Relaxed surfaces of Cu2Al3 (P-3m1)

Miller indices refer to the conventional cell with roughly a = 4.1 Å, c = 5.0 Å. A slab's termination, or an adsorbate's site, needn't be the most stable one. Unless it was free, the lattice is the bulk crystal's, which may come from another functional.

A (11-20) slab (18 Al and 12 Cu atoms), relaxed in r2SCAN:
30
Lattice="4.9949 0 0 0 7.1014 0 0 0 24.39" pbc="T T F"
Al 0 0 6.892
Al 1.742 2.373 7.002
Al 3.253 4.728 7.002
Cu 4.26 2.38 7.05
Cu 0.734 4.721 7.05
Al 3.234 1.193 9.026
Al 1.761 5.908 9.026
Cu 0.761 1.15 9.13
Al 0 3.551 9.079
Cu 4.234 5.951 9.13
Al 1.759 2.349 11.147
Al 3.236 4.752 11.147
Al 0 0 11.182
Cu 4.214 2.377 11.152
Cu 0.781 4.724 11.152
Cu 0.781 1.174 13.238
Al 3.236 1.202 13.243
Al 0 3.551 13.208
Al 1.759 5.9 13.243
Cu 4.214 5.928 13.238
Al 0 0 15.311
Cu 4.234 2.4 15.26
Cu 0.761 4.701 15.26
Al 1.761 2.357 15.364
Al 3.234 4.744 15.364
Cu 0.734 1.171 17.34
Cu 4.26 5.931 17.34
Al 3.253 1.178 17.388
Al 1.742 5.924 17.388
Al 0 3.551 17.498

A (01-12) slab (18 Al and 12 Cu atoms), relaxed in r2SCAN:
30
Lattice="4.1 0 0 0 8.6821 0 0 0 24.4889" pbc="T T F"
Al 0 2.942 6.955
Al 0 8.635 7.011
Al 0 5.693 7.119
Cu 2.05 7.297 7.148
Cu 2.05 1.308 7.201
Al 2.05 2.914 9.033
Cu 0 1.487 9.15
Al 2.05 5.828 9.052
Cu 0 4.289 9.262
Al 2.05 8.65 9.271
Al 0 0.082 11.156
Cu 2.05 4.382 11.151
Al 0 5.808 11.2
Al 0 2.85 11.303
Cu 2.05 7.214 11.279
Al 2.05 2.989 13.186
Cu 0 7.307 13.21
Al 2.05 0.031 13.289
Cu 0 1.457 13.338
Al 2.05 5.758 13.333
Cu 2.05 1.55 15.227
Al 0 5.871 15.217
Cu 2.05 4.352 15.339
Al 0 0.011 15.437
Al 0 2.925 15.456
Cu 0 4.531 17.288
Cu 0 7.224 17.341
Al 2.05 0.146 17.37
Al 2.05 2.897 17.534
Al 2.05 5.887 17.478

A (01-11) slab (15 Al and 10 Cu atoms), relaxed in r2SCAN:
25
Lattice="4.1 0 0 -2.05 6.1283 0 0 0 27.5496" pbc="T T F"
Al 2.05 3.515 7.267
Cu 0 4.84 7.569
Al 0 0.007 7.856
Cu 2.05 1.274 8.438
Al 0 2.745 8.823
Al 0 5.364 9.955
Cu 0 0.738 10.366
Al 2.05 2.063 10.842
Cu 0 3.367 11.395
Al 2.05 4.848 11.779
Al 0 1.309 12.857
Cu 2.05 2.78 13.271
Al 0 4.114 13.775
Cu 2.05 5.449 14.279
Al 2.05 0.791 14.693
Al 2.05 3.381 15.77
Cu 0 4.862 16.155
Al 0 0.037 16.707
Cu 2.05 1.362 17.184
Al 0 2.865 17.595
Al 0 5.483 18.727
Cu 0 0.826 19.111
Al 2.05 2.094 19.694
Cu 0 3.388 19.98
Al 2.05 4.713 20.283

A (10-10) slab (24 Al and 16 Cu atoms), relaxed in r2SCAN:
40
Lattice="4.9949 0 0 0 8.2 0 0 0 28.3428" pbc="T T F"
Al 0.022 0 7.094
Al 3.263 1.968 8.174
Al 3.263 6.232 8.174
Cu 0.748 2.023 8.26
Cu 0.748 6.177 8.26
Al 1.784 4.1 9.229
Cu 4.279 4.1 9.241
Al 1.751 0 9.392
Cu 4.218 0 9.566
Al 4.992 2.089 10.58
Al 4.992 6.111 10.58
Al 3.239 4.1 11.667
Cu 0.753 0 11.81
Al 3.214 0 11.812
Cu 0.79 4.1 11.806
Al 1.754 2.061 12.982
Cu 4.206 2.066 12.97
Al 1.754 6.139 12.982
Cu 4.206 6.133 12.97
Al 0.01 0 14.167
Al 4.985 4.1 14.176
Cu 0.789 2.034 15.373
Al 3.241 2.039 15.361
Cu 0.789 6.166 15.373
Al 3.241 6.161 15.361
Cu 4.205 0 16.537
Al 1.781 4.1 16.531
Cu 4.242 4.1 16.533
Al 1.756 0 16.676
Al 0.003 2.011 17.763
Al 0.003 6.189 17.763
Cu 0.777 4.1 18.777
Al 3.244 4.1 18.951
Cu 0.716 0 19.101
Al 3.211 0 19.114
Cu 4.246 2.077 20.082
Cu 4.246 6.123 20.082
Al 1.732 2.132 20.169
Al 1.732 6.068 20.169
Al 4.973 4.1 21.248
